Relaxed structures: MgScSe2I

In MgScSe2I, every Se atom was replaced by S or Te. Each began in the structure of MgScSe2I, and the atoms and the lattice relaxed within its symmetry.

MgScSe2I (I-4m2), relaxed in LDA (SIESTA):
{"group": "I-4m2", "cell": {"a": 4.214, "c": 15.784}, "sites": [["I", "2c", 0, 0.5, 0.25], ["Mg", "2d", 0, 0.5, 0.75], ["Sc", "2b", 0, 0, 0.5], ["Se", "4f", 0, 0.5, 0.5882]]}

MgScS2I (I-4m2), relaxed in LDA (SIESTA):
{"group": "I-4m2", "cell": {"a": 4.195, "c": 14.488}, "sites": [["I", "2c", 0, 0.5, 0.25], ["Mg", "2d", 0, 0.5, 0.75], ["S", "4f", 0, 0.5, 0.5835], ["Sc", "2b", 0, 0, 0.5]]}

MgScTe2I (I-4m2), unstable to distortion according to a learned potential, relaxed in LDA (SIESTA):
{"group": "I-4m2", "cell": {"a": 4.269, "c": 17.822}, "sites": [["I", "2c", 0, 0.5, 0.25], ["Mg", "2d", 0, 0.5, 0.75], ["Sc", "2b", 0, 0, 0.5], ["Te", "4f", 0, 0.5, 0.5944]]}

MgScS2I (I-4m2), held on the lattice of MgScSe2I, relaxed in PBEsol (VASP):
{"group": "I-4m2", "cell": {"a": 4.261, "c": 15.935}, "sites": [["I", "2c", 0, 0.5, 0.25], ["Mg", "2d", 0, 0.5, 0.75], ["S", "4f", 0, 0.5, 0.5852], ["Sc", "2b", 0, 0, 0.5]]}

MgScS2I (I-4m2), held on the lattice of MgScSe2I, relaxed in LDA (SIESTA):
{"group": "I-4m2", "cell": {"a": 4.214, "c": 15.784}, "sites": [["I", "2c", 0, 0.5, 0.25], ["Mg", "2d", 0, 0.5, 0.75], ["S", "4f", 0, 0.5, 0.5851], ["Sc", "2b", 0, 0, 0.5]]}
